Relaxed crystal structures

CdBeTe2 (P-4m2), relaxed in r2SCAN+rVV10:
{"group": "P-4m2", "cell": {"a": 4.233, "c": 6.266}, "sites": [["Cd", "1a", 0, 0, 0], ["Be", "1c", 0.5, 0.5, 0.5], ["Te", "2g", 0, 0.5, 0.2901]]}

CdBeTe2 (Pna21), relaxed in r2SCAN+rVV10:
{"group": "Pna2_1", "cell": {"a": 7.326, "b": 8.607, "c": 7.047}, "sites": [["Cd", "4a", 0.0871, 0.6233, 0.993], ["Be", "4a", 0.0736, 0.1261, -0.0091], ["Te", "4a", 0.0594, 0.1021, 0.3388], ["Te", "4a", 0.1062, 0.6479, 0.3909]]}

CaCd2BeTe4 (I-4), relaxed in r2SCAN+rVV10:
{"group": "I-4", "cell": {"a": 6.363, "c": 13.065}, "sites": [["Cd", "2a", 0, 0, 0], ["Be", "2b", 0, 0, 0.5], ["Cd", "2c", 0, 0.5, 0.25], ["Ca", "2d", 0, 0.5, 0.75], ["Te", "8g", 0.2635, 0.2881, 0.109]]}

Cd2SiTe4 (I-4), relaxed in r2SCAN+rVV10:
{"group": "I-4", "cell": {"a": 6.118, "c": 12.071}, "sites": [["Cd", "2a", 0, 0, 0], ["Si", "2b", 0, 0, 0.5], ["Cd", "2c", 0, 0.5, 0.25], ["Te", "8g", 0.3039, 0.2438, 0.1311]]}

BaCdTe2 (I4/mcm), relaxed in r2SCAN+rVV10:
{"group": "I4/mcm", "cell": {"a": 8.26, "c": 7.758}, "sites": [["Ba", "4a", 0, 0, 0.25], ["Cd", "4b", 0, 0.5, 0.25], ["Te", "8h", 0.1829, 0.6829, 0]]}

CdBeTe2 (P41212), relaxed in r2SCAN+rVV10:
{"group": "P4_12_12", "cell": {"a": 7.297, "c": 8.717}, "sites": [["Cd", "4a", 0.177, 0.177, 0], ["Be", "4a", 0.8241, 0.8241, 0], ["Te", "8b", 0.1621, 0.7872, 0.9749]]}

CdBeTe2 (Cc), relaxed in r2SCAN+rVV10:
{"group": "Cc", "cell": {"a": 21.705, "b": 8.637, "c": 7.317, "beta": 103.74}, "sites": [["Be", "4a", 0, 0.8757, 0], ["Cd", "4a", -0.0012, 0.3746, -0.0118], ["Te", "4a", 0.1165, 0.8511, 0.0964], ["Te", "4a", 0.1317, 0.4004, 0.0655], ["Be", "4a", 0.1658, 0.3761, 0.7716], ["Cd", "4a", 0.1666, 0.8722, 0.7752], ["Te", "4a", 0.2816, 0.3519, 0.8557], ["Te", "4a", 0.2991, 0.8975, 0.8287], ["Be", "4a", 0.3316, 0.8752, 0.5293], ["Cd", "4a", 0.3334, 0.3752, 0.5396], ["Te", "4a", 0.4481, 0.8505, 0.5975], ["Te", "4a", 0.4665, 0.3985, 0.656]]}

CdBeTe2 (P3m1), relaxed in r2SCAN+rVV10:
{"group": "P3m1", "cell": {"a": 4.206, "c": 6.888}, "sites": [["Cd", "1a", 0, 0, 0], ["Be", "1b", "1/3", "2/3", 0.4578], ["Te", "1b", "1/3", "2/3", 0.8055], ["Te", "1c", "2/3", "1/3", 0.3361]]}
